Relaxed surfaces of Nb2InB (P63/mmc)

Miller indices refer to the conventional cell with roughly a = 3.2 Å, c = 14.6 Å. A slab's termination, or an adsorbate's site, needn't be the most stable one. Unless it was free, the lattice is the bulk crystal's, which may come from another functional.

A (0001) slab with In beyond the crystal's formula (B2In3Nb4), relaxed in r2SCAN:
9
Lattice="3.2332 0 0 -1.6166 2.8 0 0 0 29.3783" pbc="T T F"
In 1.617 0.933 7.389
Nb 0 1.867 9.796
B 0 0 11.042
Nb 1.617 0.933 12.278
In 0 1.867 14.689
Nb 1.617 0.933 17.1
B 0 0 18.336
Nb 0 1.867 19.582
In 1.617 0.933 21.989
